Relaxed structures: Mg4LaZn8

In Mg4LaZn8, one Mg atom in 8 was replaced by Li, Mn or Cd. All runs used one cell of 26 atoms, in which the atoms and the lattice relaxed.

Mg4LaZn8 (C2/m), relaxed in r2SCAN:
{"group": "C2/m", "cell": {"a": 10.698, "b": 9.345, "c": 5.221, "beta": 119.1}, "sites": [["La", "2a", 0, 0, 0], ["Mg", "4g", 0, 0.3484, 0], ["Mg", "4i", 0.1516, 0.5, 0.652], ["Zn", "4e", 0.25, 0.25, 0], ["Zn", "4f", 0.25, 0.25, 0.5], ["Zn", "4h", 0, 0.2133, 0.5], ["Zn", "4i", 0.2136, 0, 0.7138]]}

Mg4LaZn8 (C2/m), relaxed in PBEsol:
{"group": "C2/m", "cell": {"a": 10.633, "b": 9.287, "c": 5.193, "beta": 119.1}, "sites": [["La", "2a", 0, 0, 0], ["Mg", "4g", 0, 0.3478, 0], ["Mg", "4i", 0.1522, 0.5, 0.6526], ["Zn", "4e", 0.25, 0.25, 0], ["Zn", "4f", 0.25, 0.25, 0.5], ["Zn", "4h", 0, 0.2112, 0.5], ["Zn", "4i", 0.2115, 0, 0.7117]]}

Mg4LaZn8 (C2/m), relaxed in HSE06:
{"group": "C2/m", "cell": {"a": 10.82, "b": 9.445, "c": 5.298, "beta": 119.21}, "sites": [["La", "2a", 0, 0, 0], ["Mg", "4g", 0, 0.3485, 0], ["Mg", "4i", 0.1514, 0.5, 0.6517], ["Zn", "4e", 0.25, 0.25, 0], ["Zn", "4f", 0.25, 0.25, 0.5], ["Zn", "4h", 0, 0.212, 0.5], ["Zn", "4i", 0.2124, 0, 0.7128]]}

Li substituting for Mg in Mg4LaZn8 (C2/m), 1 in 8, relaxed in r2SCAN:
26
Lattice="-4.6592 -4.6789 2.599 -4.6592 4.6789 -2.599 -4.6592 -4.6698 -7.7804" pbc="T T T"
Zn -9.329 -1.989 -7.785
Zn -7.3 0.004 -7.804
Zn -11.643 -6.973 -6.493
Zn -11.64 -2.376 -6.502
Zn -6.995 -2.341 -6.491
Mg -9.317 -6.09 -5.186
Zn -6.647 -4.68 -5.193
Mg -9.325 -3.261 -5.191
Zn -4.657 -2.68 -5.192
La -9.313 0.005 -5.19
Mg -6.069 0.005 -5.19
Zn -6.991 -2.336 -3.889
Zn -2.332 -2.333 -3.891
Mg -7.897 -4.674 -2.591
Zn -9.316 -1.989 -2.588
Mg -4.666 -1.409 -2.59
Zn -7.3 0.005 -2.575
Mg -4.658 1.42 -2.594
Zn -6.981 -2.294 -1.279
Zn -2.335 -2.328 -1.289
Zn -6.984 2.303 -1.287
Zn -6.647 -4.668 0.011
Zn -4.67 -2.681 0.004
La -9.3 0 0
Li -6.083 0 0
Mg -3.309 0 0

Li substituting for Mg in Mg4LaZn8 (C2/m), 1 in 8, relaxed in PBEsol:
26
Lattice="-4.628 -4.6499 2.585 -4.628 4.6499 -2.585 -4.628 -4.6389 -7.7349" pbc="T T T"
Zn -7.269 0.005 -7.759
Zn -9.265 -1.956 -7.739
Zn -11.565 -6.923 -6.456
Zn -11.564 -2.364 -6.465
Zn -6.947 -2.326 -6.454
Mg -9.255 -6.054 -5.158
Zn -6.585 -4.652 -5.162
Mg -9.264 -3.235 -5.164
Zn -4.627 -2.683 -5.162
La -9.25 0.005 -5.16
Mg -6.033 0.005 -5.16
Zn -6.945 -2.322 -3.867
Zn -2.317 -2.317 -3.868
Mg -7.838 -4.644 -2.575
Zn -9.255 -1.956 -2.573
Mg -4.636 -1.404 -2.571
Zn -7.269 0.006 -2.56
Mg -4.627 1.416 -2.577
Zn -6.936 -2.275 -1.27
Zn -2.319 -2.313 -1.281
Zn -6.937 2.284 -1.279
Zn -6.585 -4.637 0.012
Zn -4.637 -2.683 0.004
La -9.236 0 0
Li -6.048 0 0
Mg -3.282 0 0

Li substituting for Mg in Mg4LaZn8 (C2/m), 1 in 8, relaxed in HSE06:
26
Lattice="-4.7071 -4.7254 2.6395 -4.7071 4.7254 -2.6395 -4.7071 -4.717 -7.9029" pbc="T T T"
Zn -9.422 -1.997 -7.907
Zn -7.387 0.004 -7.925
Zn -11.763 -7.04 -6.597
Zn -11.761 -2.403 -6.605
Zn -7.066 -2.367 -6.593
Mg -9.413 -6.15 -5.271
Zn -6.706 -4.729 -5.273
Mg -9.422 -3.296 -5.274
Zn -4.705 -2.722 -5.275
La -9.41 0.004 -5.271
Mg -6.132 0.004 -5.271
Zn -7.064 -2.362 -3.951
Zn -2.357 -2.355 -3.952
Mg -7.979 -4.721 -2.632
Zn -9.412 -1.995 -2.628
Mg -4.715 -1.421 -2.629
Zn -7.387 0.004 -2.618
Mg -4.705 1.433 -2.632
Zn -7.054 -2.314 -1.298
Zn -2.359 -2.35 -1.31
Zn -7.056 2.323 -1.306
Zn -6.706 -4.713 0.01
Zn -4.715 -2.72 0.004
La -9.397 0 0
Li -6.145 0 0
Mg -3.341 0 0

Mn substituting for Mg in Mg4LaZn8 (C2/m), 1 in 8, spin-polarized, relaxed in r2SCAN:
26
Lattice="-4.6751 -4.6716 2.5887 -4.6751 4.6716 -2.5887 -4.6751 -4.6651 -7.7542" pbc="T T T"
Zn -9.366 -2.04 -7.752
Zn -7.317 0 -7.791
Zn -11.683 -6.966 -6.472
Zn -11.69 -2.367 -6.479
Zn -7.015 -2.332 -6.468
Mg -9.355 -6.068 -5.189
Zn -6.661 -4.673 -5.172
Mg -9.36 -3.261 -5.193
Zn -4.682 -2.662 -5.169
La -9.337 0.003 -5.171
Mg -6.085 0.003 -5.171
Zn -7.022 -2.332 -3.877
Zn -2.347 -2.333 -3.877
Mg -7.923 -4.668 -2.583
Zn -9.357 -2.003 -2.586
Mg -4.685 -1.404 -2.561
Zn -7.317 0.006 -2.552
Mg -4.68 1.403 -2.565
Zn -7.015 -2.298 -1.275
Zn -2.34 -2.333 -1.287
Zn -7.007 2.301 -1.282
Zn -6.661 -4.664 0.007
Zn -4.691 -2.625 -0.003
La -9.329 0 0
Mn -6.098 0 0
Mg -3.303 0 0

Mn substituting for Mg in Mg4LaZn8 (C2/m), 1 in 8, spin-polarized, relaxed in PBEsol:
26
Lattice="-4.6423 -4.6419 2.5634 -4.6423 4.6419 -2.5634 -4.6423 -4.6329 -7.6739" pbc="T T T"
Zn -9.309 -2.024 -7.671
Zn -7.266 0 -7.725
Zn -11.601 -6.898 -6.411
Zn -11.606 -2.373 -6.421
Zn -6.97 -2.318 -6.403
Mg -9.292 -6.027 -5.143
Zn -6.591 -4.648 -5.121
Mg -9.299 -3.241 -5.148
Zn -4.651 -2.663 -5.114
La -9.262 0.004 -5.119
Mg -6.041 0.004 -5.119
Zn -6.976 -2.317 -3.838
Zn -2.334 -2.316 -3.836
Mg -7.856 -4.637 -2.555
Zn -9.293 -1.97 -2.56
Mg -4.656 -1.392 -2.526
Zn -7.266 0.009 -2.513
Mg -4.65 1.394 -2.531
Zn -6.964 -2.26 -1.253
Zn -2.327 -2.315 -1.271
Zn -6.958 2.265 -1.263
Zn -6.591 -4.627 0.011
Zn -4.666 -2.609 -0.003
La -9.25 0 0
Mn -6.072 0 0
Mg -3.301 0 0

Mn substituting for Mg in Mg4LaZn8 (C2/m), 1 in 8, spin-polarized, relaxed in HSE06:
26
Lattice="-4.7201 -4.7155 2.6425 -4.7201 4.7155 -2.6425 -4.7201 -4.7056 -7.9093" pbc="T T T"
Zn -9.449 -2.027 -7.907
Zn -7.419 0.004 -7.936
Zn -11.797 -7.04 -6.596
Zn -11.804 -2.374 -6.604
Zn -7.079 -2.351 -6.596
Mg -9.444 -6.127 -5.284
Zn -6.716 -4.712 -5.273
Mg -9.447 -3.286 -5.291
Zn -4.724 -2.7 -5.272
La -9.433 0.005 -5.276
Mg -6.146 0.005 -5.276
Zn -7.086 -2.352 -3.955
Zn -2.366 -2.354 -3.955
Mg -8.004 -4.711 -2.633
Zn -9.445 -2.006 -2.638
Mg -4.727 -1.42 -2.618
Zn -7.419 0.006 -2.615
Mg -4.724 1.421 -2.625
Zn -2.359 -2.355 -1.314
Zn -7.084 -2.331 -1.305
Zn -7.077 2.335 -1.313
Zn -6.716 -4.709 0.006
Zn -4.729 -2.679 -0.002
La -9.429 0 0
Mn -6.15 0 0
Mg -3.314 0 0

Cd substituting for Mg in Mg4LaZn8 (C2/m), 1 in 8, relaxed in r2SCAN:
26
Lattice="-4.6679 -4.6827 2.6116 -4.6679 4.6827 -2.6116 -4.6679 -4.6752 -7.8208" pbc="T T T"
Zn -9.329 -1.953 -7.828
Zn -7.348 0.016 -7.814
Zn -7.01 -6.999 -6.522
Zn -7 -2.339 -6.52
Mg -9.343 -6.097 -5.216
Zn -6.675 -4.677 -5.216
Mg -9.329 -3.254 -5.22
Zn -4.659 -2.679 -5.222
Mg -6.078 0.004 -5.216
Zn -6.995 -6.999 -3.903
Zn -11.654 -2.332 -3.91
Zn -6.986 -2.343 -3.911
Mg -7.922 -4.679 -2.605
La -4.668 -4.679 -2.605
Zn -9.327 -1.996 -2.599
Mg -4.661 -1.421 -2.601
Zn -7.348 -0.008 -2.619
Mg -4.675 1.421 -2.605
Zn -6.995 -2.359 -1.307
Zn -2.332 -2.336 -1.301
Zn -2.342 2.324 -1.299
Zn -6.675 -4.681 0.007
Zn -4.662 -2.722 0.007
Cd -6.067 0 0
Mg -3.29 0 0
La -0.006 0 0

Cd substituting for Mg in Mg4LaZn8 (C2/m), 1 in 8, relaxed in PBEsol:
26
Lattice="-4.6361 -4.6541 2.5984 -4.6361 4.6541 -2.5984 -4.6361 -4.6432 -7.7751" pbc="T T T"
Zn -9.267 -1.92 -7.783
Zn -7.313 0.018 -7.771
Zn -6.961 -6.957 -6.481
Zn -6.952 -2.322 -6.483
Mg -9.279 -6.061 -5.186
Zn -6.613 -4.646 -5.186
Mg -9.266 -3.227 -5.193
Zn -4.628 -2.681 -5.191
Mg -6.042 0.005 -5.187
Zn -6.947 -6.957 -3.88
Zn -11.575 -2.316 -3.887
Zn -6.939 -2.327 -3.888
Mg -7.862 -4.649 -2.588
La -4.636 -4.649 -2.588
Zn -9.265 -1.962 -2.584
Mg -4.629 -1.416 -2.582
Zn -7.313 -0.007 -2.602
Mg -4.643 1.418 -2.59
Zn -6.947 -2.34 -1.297
Zn -2.316 -2.322 -1.292
Zn -2.325 2.314 -1.294
Zn -6.613 -4.651 0.009
Zn -4.631 -2.723 0.008
Cd -6.032 0 0
Mg -3.263 0 0
La -0.006 0 0

Cd substituting for Mg in Mg4LaZn8 (C2/m), 1 in 8, relaxed in HSE06:
26
Lattice="-4.7182 -4.7315 2.6503 -4.7182 4.7315 -2.6503 -4.7182 -4.7236 -7.936" pbc="T T T"
Zn -9.432 -1.966 -7.942
Zn -7.435 0.015 -7.929
Zn -7.086 -7.074 -6.617
Zn -7.076 -2.362 -6.616
Mg -9.443 -6.158 -5.291
Zn -6.736 -4.726 -5.293
Mg -9.428 -3.29 -5.296
Zn -4.711 -2.719 -5.3
Mg -6.141 0.004 -5.293
Zn -7.07 -7.074 -3.959
Zn -11.779 -2.356 -3.968
Zn -7.061 -2.367 -3.968
Zn -7.435 -0.007 -2.657
Mg -8.01 -4.728 -2.643
La -4.719 -4.728 -2.643
Zn -9.429 -2.004 -2.636
Mg -4.71 -1.434 -2.64
Mg -4.724 1.435 -2.645
Zn -7.07 -2.382 -1.326
Zn -2.358 -2.362 -1.32
Zn -2.367 2.351 -1.319
Zn -6.736 -4.729 0.007
Zn -4.714 -2.758 0.006
Cd -6.135 0 0
Mg -3.326 0 0
La -0.008 0 0
